Relaxed crystal structures

Nb2Ni7 (C2/m), relaxed in r2SCAN:
{"group": "C2/m", "cell": {"a": 4.537, "b": 8.001, "c": 6.168, "beta": 107.24}, "sites": [["Nb", "4i", 0.387, 0, 0.7334], ["Ni", "2a", 0, 0, 0], ["Ni", "4e", 0.25, 0.25, 0], ["Ni", "8j", 0.1412, 0.1601, 0.3482]]}

Ti11Se4 (C2/m), relaxed in r2SCAN:
{"group": "C2/m", "cell": {"a": 25.611, "b": 3.431, "c": 19.249, "beta": 117.97}, "sites": [["Ti", "2a", 0, 0, 0], ["Ti", "4i", 0.0033, 0, 0.2472], ["Ti", "4i", 0.0242, 0, 0.4335], ["Ti", "4i", 0.0839, 0, 0.935], ["Ti", "4i", 0.117, 0, 0.1963], ["Ti", "4i", 0.1173, 0, 0.7102], ["Ti", "4i", 0.1449, 0, 0.3958], ["Ti", "4i", 0.1606, 0, 0.5822], ["Ti", "4i", 0.1996, 0, 0.0991], ["Ti", "4i", 0.2117, 0, 0.93], ["Ti", "4i", 0.271, 0, 0.4652], ["Ti", "4i", 0.2779, 0, 0.2934], ["Ti", "4i", 0.2896, 0, 0.6554], ["Ti", "4i", 0.4026, 0, 0.1668], ["Ti", "4i", 0.4029, 0, 0.9374], ["Ti", "4i", 0.4319, 0, 0.4284], ["Ti", "4i", 0.4883, 0, 0.8745], ["Se", "4i", 0.304, 0, 0.8002], ["Se", "4i", 0.3097, 0, 0.1849], ["Se", "4i", 0.3309, 0, 0.0101], ["Se", "4i", 0.3904, 0, 0.5321], ["Se", "4i", 0.4098, 0, 0.7203], ["Se", "4i", 0.4694, 0, 0.321]]}

TiAl (P4/mmm), relaxed in revTPSS:
{"group": "P4/mmm", "cell": {"a": 2.803, "c": 4.044}, "sites": [["Ti", "1a", 0, 0, 0], ["Al", "1d", 0.5, 0.5, 0.5]]}
